Relaxed structures: I4/mmm Ba2PbO4(001) on F-43m AlAs(110)

6 cells of Ba2PbO4(001) on 5 of AlAs(110), with [2-10] along [1-11]; the film is strained by +3.9% and −2.0% in the plane and −0.4% along its normal. The learned potential PET-MAD placed the film on the substrate, for up to three pairs of terminations. DFT then relaxed up to 6 Å on each side of the interface, with the rest of the substrate held and the rest of the film rigid, and the same atoms of each slab alone.

The interface (45 Al, 45 As, 36 Ba, 72 O and 18 Pb atoms), relaxed in r2SCAN+rVV10:
216
Lattice="-8.0146 5.6672 0 -4.0073 -11.3344 0 0 0 50.4" pbc="T T F"
As -6.015 -7.254 6.895
As -10.022 -1.587 6.895
As -6.015 -1.587 6.895
As -2.008 -1.587 6.895
As -6.015 4.08 6.895
Al -8.018 -6.096 7.574
Al -4.011 -6.096 7.574
Al -8.018 -0.429 7.574
Al -4.011 -0.429 7.574
Al -8.018 5.238 7.574
Al -6.01 -8.486 9.017
Al -10.018 -2.819 9.017
Al -6.01 -2.819 9.017
Al -2.003 -2.819 9.017
Al -6.01 2.849 9.017
As -4.008 -9.909 9.13
As -8.015 -4.242 9.13
As -4.008 -4.242 9.13
As -8.015 1.426 9.13
As -4.008 1.426 9.13
As -6.01 -7.112 11.094
Al -8.013 -5.682 11.133
Al -4.006 -5.682 11.133
As -10.017 -1.445 11.094
As -6.01 -1.445 11.094
As -2.003 -1.445 11.094
Al -8.013 -0.015 11.133
Al -4.006 -0.015 11.133
As -6.01 4.222 11.094
Al -8.013 5.652 11.133
As -4.007 -9.918 13.116
Al -6.011 -8.501 13.116
As -8.015 -4.25 13.116
As -4.007 -4.25 13.116
Al -10.018 -2.834 13.116
Al -6.011 -2.834 13.116
Al -2.004 -2.834 13.116
As -8.015 1.417 13.116
As -4.007 1.417 13.116
Al -6.011 2.834 13.116
As -6.011 -7.084 15.12
Al -8.015 -5.667 15.12
Al -4.007 -5.667 15.12
As -10.018 -1.417 15.12
As -6.011 -1.417 15.12
As -2.004 -1.417 15.12
Al -8.015 0 15.12
Al -4.007 0 15.12
Al 0 0 15.12
As -6.011 4.25 15.12
As -4.007 -9.918 17.123
Al -6.011 -8.501 17.123
As -8.015 -4.25 17.123
As -4.007 -4.25 17.123
Al -10.018 -2.834 17.123
Al -6.011 -2.834 17.123
Al -2.004 -2.834 17.123
As -8.015 1.417 17.123
As -4.007 1.417 17.123
Al -6.011 2.834 17.123
As -6.004 -7.085 19.122
Al -8.008 -5.68 19.089
As -10.028 -1.398 19.104
As -6.009 -1.426 19.144
Al -8.01 0.003 19.12
Al -0.02 -0.032 19.079
As -6.012 4.227 19.15
Al -4.012 -5.631 19.168
As -2.019 -1.446 19.16
Al -4.013 0.011 19.168
As -4.047 -9.864 21.031
Al -6.086 -8.482 21.149
As -7.994 -4.188 21.061
Al -10.035 -2.829 21.091
As -4.002 -4.267 21.226
Al -5.939 -2.777 21.217
Al -2.043 -2.809 21.239
As -8.041 1.423 21.155
As -4.016 1.372 21.229
Al -6.002 2.797 21.179
Al -8.043 -6.099 22.501
Al -8.041 5.291 22.536
Al -8.034 -0.491 22.655
As -6.034 -7.146 23.183
As -10.059 -1.641 23.172
Al -4.019 -5.722 23.251
As -5.972 -1.502 23.312
As -1.989 -1.486 23.322
As -6.048 4.147 23.28
Al -3.963 0.039 23.365
O -3.996 -5.067 24.834
O -3.98 0.765 24.936
Ba -4.139 -2.87 25.935
Ba -6.71 -8.573 26.049
Ba -8.566 -4.455 26.058
Ba -6.355 0.953 26.068
O -9.537 -7.357 26.242
O -11.096 -4.15 26.183
O -7.667 -1.544 26.238
Ba -10.256 -0.754 26.235
Ba -8.133 4.628 26.205
O -9.012 1.73 26.275
O -6.295 -3.784 27.628
O -4.426 -7.454 27.754
O -2.356 -1.784 27.764
O -7.317 -6.501 27.952
O -5.308 -0.875 28.045
O -1.458 0.99 27.951
O -4.372 1.861 27.991
O -3.398 -4.675 28.127
Pb -3.386 -9.413 28.18
Pb -5.368 -5.603 28.162
Pb -7.372 -1.828 28.233
Pb -3.361 0.014 28.209
Pb -9.376 -7.454 28.285
Pb -9.3 1.919 28.298
O -9.378 -2.832 28.359
O -7.351 2.919 28.506
O -10.417 -5.61 28.763
O -8.375 0.029 28.88
Ba -6.366 -8.435 30.02
Ba -4.352 -2.799 30.027
Ba -2.538 -6.588 30.062
Ba -8.234 -4.695 30.058
Ba -0.526 -0.846 30.087
Ba -6.185 0.994 30.061
O -3.73 -9.119 30.268
O -8.981 -7.683 30.341
O -5.405 -5.625 30.296
O -1.696 -3.396 30.333
O -7.02 -2.2 30.279
O -3.316 0.003 30.332
O -6.368 -8.45 32.597
O -2.36 -6.561 32.597
O -8.371 -4.672 32.597
O -4.364 -2.783 32.597
O -0.357 -0.894 32.597
O -6.368 0.995 32.597
Ba -3.362 -9.394 32.848
Ba -9.373 -7.505 32.848
Ba -5.366 -5.616 32.848
Ba -1.359 -3.727 32.848
Ba -7.37 -1.838 32.848
Ba -3.362 0.051 32.848
O -5.366 -10.338 34.749
O -4.365 -7.505 34.75
O -7.37 -6.56 34.749
O -10.376 -5.616 34.75
O -3.363 -4.671 34.749
O -6.369 -3.727 34.75
O -9.374 -2.782 34.749
O -2.361 -1.838 34.75
O -5.366 -0.893 34.749
O -8.372 0.051 34.75
O -4.365 1.94 34.75
O -7.37 2.885 34.749
Pb -6.369 -8.45 34.75
Pb -2.362 -6.561 34.75
Pb -8.373 -4.672 34.75
Pb -4.366 -2.783 34.75
Pb -0.358 -0.894 34.75
Pb -6.369 0.996 34.75
Ba -3.362 -9.394 36.651
Ba -9.373 -7.505 36.651
Ba -5.366 -5.616 36.651
Ba -1.359 -3.727 36.651
Ba -7.37 -1.838 36.651
Ba -3.362 0.051 36.651
O -6.37 -8.45 36.904
O -2.363 -6.561 36.904
O -8.374 -4.672 36.904
O -4.366 -2.783 36.904
O -0.359 -0.894 36.904
O -6.37 0.996 36.904
O -3.363 -9.39 39.191
O -9.374 -7.501 39.191
O -5.367 -5.612 39.191
O -1.36 -3.723 39.191
O -7.371 -1.834 39.191
O -3.363 0.055 39.191
Ba -6.374 -8.454 39.43
Ba -2.367 -6.565 39.43
Ba -8.378 -4.676 39.43
Ba -4.37 -2.787 39.43
Ba -0.363 -0.898 39.43
Ba -6.374 0.991 39.43
Pb -3.365 -9.396 41.339
Pb -9.376 -7.507 41.339
O -4.375 -7.512 41.342
O -10.386 -5.623 41.342
Pb -5.369 -5.618 41.339
O -6.379 -3.734 41.342
Pb -1.361 -3.729 41.339
Pb -7.372 -1.84 41.339
O -2.372 -1.845 41.342
O -8.383 0.044 41.342
Pb -3.365 0.049 41.339
O -4.375 1.933 41.342
O -5.369 -10.342 41.353
O -7.372 -6.564 41.353
O -3.365 -4.675 41.353
O -9.376 -2.786 41.353
O -5.369 -0.897 41.353
O -7.372 2.882 41.353
Ba -6.364 -8.454 43.225
Ba -2.357 -6.565 43.225
Ba -8.368 -4.676 43.225
Ba -4.36 -2.787 43.225
Ba -0.353 -0.898 43.225
Ba -6.364 0.991 43.225
O -3.37 -9.394 43.458
O -9.381 -7.505 43.458
O -5.374 -5.616 43.458
O -1.367 -3.727 43.458
O -7.378 -1.837 43.458
O -3.37 0.051 43.458

The strained slab of I4/mmm Ba2PbO4(001) alone (36 Ba, 72 O and 18 Pb atoms), relaxed in r2SCAN+rVV10:
126
Lattice="-8.0146 5.6672 0 -4.0073 -11.3344 0 0 0 30.72" pbc="T T F"
O -5.635 -5.355 6.614
O -3.628 0.302 6.617
O -11.036 -4.081 6.736
O -9.029 1.6 6.735
O -9.465 -7.386 6.802
O -7.448 -1.72 6.799
Ba -6.598 -8.464 6.912
Ba -4.599 -2.791 6.911
Ba -10.117 -0.875 6.931
Ba -8.12 4.786 6.931
Ba -8.374 -4.68 6.972
Ba -6.37 0.989 6.976
O -4.373 -7.521 8.372
O -2.371 -1.852 8.388
O -5.366 -10.348 8.647
O -3.358 -4.684 8.643
Pb -5.356 -5.633 8.695
Pb -3.355 0.035 8.699
Pb -3.365 -9.384 8.793
O -7.365 -6.567 8.806
Pb -1.36 -3.716 8.795
O -5.362 -0.899 8.816
Pb -9.383 -7.482 8.926
O -6.36 -3.713 8.861
O -9.381 -2.754 8.914
Pb -7.378 -1.817 8.924
O -4.36 1.955 8.853
O -7.378 2.915 8.926
O -10.386 -5.603 9.2
O -8.381 0.063 9.185
Ba -6.353 -8.449 10.702
Ba -2.505 -6.54 10.716
Ba -8.262 -4.668 10.73
Ba -4.346 -2.785 10.701
Ba -0.507 -0.871 10.716
Ba -6.259 0.999 10.73
O -3.617 -9.15 10.923
O -5.256 -5.719 10.873
O -1.615 -3.493 10.926
O -3.255 -0.047 10.876
O -9.204 -7.623 11.038
O -7.216 -1.954 11.038
O -6.374 -8.437 13.246
O -2.366 -6.548 13.246
O -8.377 -4.659 13.246
O -4.37 -2.77 13.246
O -0.363 -0.881 13.246
O -6.374 1.008 13.246
Ba -3.368 -9.381 13.497
Ba -9.379 -7.492 13.497
Ba -5.372 -5.603 13.497
Ba -1.365 -3.713 13.497
Ba -7.375 -1.824 13.497
Ba -3.368 0.065 13.497
O -5.372 -10.325 15.398
Pb -6.375 -8.436 15.399
O -4.371 -7.492 15.398
O -7.376 -6.547 15.398
Pb -2.368 -6.547 15.399
O -10.382 -5.603 15.398
Pb -8.379 -4.658 15.399
O -3.369 -4.658 15.398
O -6.374 -3.713 15.398
O -9.38 -2.769 15.398
Pb -4.372 -2.769 15.399
O -2.367 -1.824 15.398
O -5.372 -0.88 15.398
Pb -0.364 -0.88 15.399
O -8.378 0.065 15.398
Pb -6.375 1.009 15.399
O -4.371 1.954 15.398
O -7.376 2.898 15.398
Ba -3.368 -9.381 17.3
Ba -9.379 -7.492 17.3
Ba -5.372 -5.603 17.3
Ba -1.365 -3.714 17.3
Ba -7.376 -1.825 17.3
Ba -3.368 0.064 17.3
O -6.376 -8.436 17.553
O -2.369 -6.547 17.553
O -8.38 -4.658 17.553
O -4.372 -2.769 17.553
O -0.365 -0.88 17.553
O -6.376 1.009 17.553
O -3.369 -9.377 19.84
O -9.38 -7.488 19.84
O -5.373 -5.599 19.84
O -1.365 -3.71 19.84
O -7.377 -1.821 19.84
O -3.369 0.068 19.84
Ba -6.38 -8.441 20.079
Ba -2.373 -6.552 20.079
Ba -8.384 -4.662 20.079
Ba -4.376 -2.774 20.079
Ba -0.369 -0.884 20.079
Ba -6.38 1.005 20.079
O -5.375 -10.329 22.002
Pb -3.371 -9.383 21.988
Pb -9.382 -7.494 21.988
O -4.381 -7.499 21.991
O -7.378 -6.551 22.002
O -10.392 -5.61 21.991
Pb -5.374 -5.604 21.988
O -3.371 -4.661 22.002
O -6.385 -3.721 21.991
Pb -1.367 -3.715 21.988
O -9.382 -2.772 22.002
Pb -7.378 -1.826 21.988
O -2.378 -1.832 21.991
O -5.375 -0.883 22.002
O -8.389 0.057 21.991
Pb -3.371 0.063 21.988
O -4.381 1.946 21.991
O -7.378 2.895 22.002
Ba -6.37 -8.441 23.874
Ba -2.363 -6.552 23.874
Ba -8.374 -4.663 23.874
Ba -4.366 -2.774 23.874
Ba -0.359 -0.885 23.874
Ba -6.37 1.004 23.874
O -3.376 -9.38 24.107
O -9.387 -7.491 24.107
O -5.38 -5.602 24.107
O -1.373 -3.713 24.107
O -7.383 -1.824 24.107
O -3.376 0.065 24.107
